Relaxed structures from a DFT study of the aqueous cleavage of the Ge-O bond of Ge(OH)3-OSi(OH)3 (a cluster model of SiGe's oxide) by HF2⁻; 3 further explicit waters

They can include metastable forms and fragments. Learned potentials proposed many of the starting structures.

The reactants' complex (2 F, 1 Ge, 13 H, 10 O and 1 Si atoms, charge -1, singlet), relaxed in B3LYP-D4 in a continuum of water:
27
pbc="F F F"
O 0.121 -1.402 1.101
Si -0.436 -1.639 -0.421
O -0.47 -3.267 -0.573
O 0.554 -1.037 -1.568
O -1.936 -1.013 -0.567
Ge -2.83 0.521 -0.613
O -2.237 1.537 -1.926
O -4.515 0.21 -1.058
O -2.786 1.267 0.989
F 0.359 1.531 -1.829
F -0.404 0.944 1.981
O 3.428 0.995 0.741
O 2.84 -1.532 1.52
O 1.107 2.1 0.427
H -0.085 -0.512 1.518
H -0.6 -3.645 -1.455
H 0.524 -0.052 -1.729
H -1.238 1.589 -1.923
H -5.029 -0.173 -0.328
H -1.886 1.172 1.413
H 3.906 0.959 -0.101
H 3.267 0.045 0.994
H 0.465 1.631 1.097
H 3.205 -2.219 0.941
H 1.864 -1.563 1.371
H 2.028 1.673 0.541
H 0.783 1.879 -0.542

The products' complex (2 F, 1 Ge, 13 H, 10 O and 1 Si atoms, charge -1, singlet), relaxed in B3LYP-D4 in a continuum of water:
27
pbc="F F F"
O 1.218 -1.947 -0.414
Si 0.042 -1.833 -1.539
O -1.364 -1.297 -0.9
O -0.257 -3.329 -2.151
O 0.466 -0.878 -2.788
Ge 0.859 1.323 1.665
O 0.992 2.408 3.091
O 0.307 1.966 0.09
O 1.266 -0.436 1.821
F -0.911 0.958 2.206
F 2.607 1.649 1.172
O -2.142 1.338 -0.91
O 1.672 1.431 -2.17
O -2.076 -1.41 1.646
H 1.246 -1.338 0.369
H -1.592 -1.458 0.06
H 0.438 -3.76 -2.669
H 1.883 2.792 3.12
H -0.641 1.77 -0.126
H 0.576 -0.904 2.319
H -1.692 -0.548 1.925
H 1.203 1.682 -1.33
H -1.937 0.376 -0.986
H 0.917 -0.01 -2.591
H 1.469 2.143 -2.796
H -1.644 -2.074 2.205
H -2.908 1.383 -0.317

An intermediate (2 F, 1 Ge, 13 H, 10 O and 1 Si atoms, charge -1, singlet), relaxed in B3LYP-D4 in a continuum of water:
27
pbc="F F F"
O 0.658 -2.598 1.561
Si 0.739 -1.501 0.36
O 0.637 -2.353 -1.036
O 2.153 -0.682 0.463
O -0.518 -0.458 0.449
Ge -0.82 1.231 0.922
O -0.163 1.927 -0.805
O 0.485 2.199 1.67
O -2.417 1.875 0.448
F -1.468 0.72 2.609
F 2.137 1.177 -1.347
O -0.594 -1.592 3.739
O -1.289 0.752 -2.891
O 1.131 -0.533 -3.04
H 0.209 -2.296 2.395
H 0.819 -1.829 -1.853
H 2.26 0.057 -0.199
H -0.68 1.541 -1.577
H 0.474 2.08 2.633
H -3.067 1.7 1.147
H 0.818 1.679 -1.005
H -0.961 -0.754 3.379
H -1.368 -2.112 4.004
H -1.971 0.122 -2.612
H -0.49 0.203 -3.079
H 1.625 0.148 -2.504
H 1.662 -0.703 -3.832

An intermediate (2 F, 1 Ge, 13 H, 10 O and 1 Si atoms, charge -1, singlet), relaxed in B3LYP-D4 in a continuum of water:
27
pbc="F F F"
O -0.073 -1.629 -1.409
Si -0.545 -0.077 -1.722
O -2.114 0 -2.167
O 0.358 0.451 -2.973
O -0.327 0.855 -0.412
Ge 0.312 0.864 1.248
O 1.527 -0.373 1.751
O -1.187 -0.238 1.797
O -0.26 2.145 2.363
F 1.743 1.935 0.697
F -1.261 -2.443 0.898
O 2.657 -1.527 -0.562
O -3.481 0.245 0.202
O 2.758 1.006 -1.752
H -0.494 -2.065 -0.636
H -2.73 0.104 -1.397
H 1.276 0.706 -2.694
H 1.086 -1.124 2.18
H -1.323 -0.246 2.758
H 0.348 2.901 2.338
H -1.23 -1.485 1.34
H 2.397 -1.153 0.308
H 1.789 -1.739 -0.965
H -2.732 0.164 0.835
H -3.828 1.14 0.34
H 2.888 0.092 -1.407
H 2.446 1.489 -0.959

An intermediate (2 F, 1 Ge, 13 H, 10 O and 1 Si atoms, charge -1, singlet), relaxed in B3LYP-D4 in a continuum of water:
27
pbc="F F F"
O -0.288 -1.012 2.348
Si -1.271 -0.802 1.067
O -1.626 -2.26 0.376
O -2.602 -0.011 1.554
O -0.551 -0.035 -0.183
Ge 0.977 -0.737 -2.011
O 0.097 -2.262 -1.867
O 2.234 -0.418 -0.799
O 0.257 0.675 -2.798
F -0.518 2.378 -0.844
F 1.986 -1.276 -3.384
O 2.1 -1.92 1.508
O 1.974 2.129 0.051
O -2.723 2.517 0.624
H 0.608 -1.39 2.128
H -1.65 -3.058 0.924
H -2.706 0.936 1.255
H -0.538 -2.295 -1.118
H 2.158 0.513 -0.44
H -0.061 1.361 -2.16
H 2.075 -2.859 1.269
H 1.049 2.334 -0.237
H 2.187 -1.438 0.649
H 1.959 2.197 1.018
H -0.603 0.96 -0.32
H -1.907 2.593 0.066
H -2.615 3.178 1.325
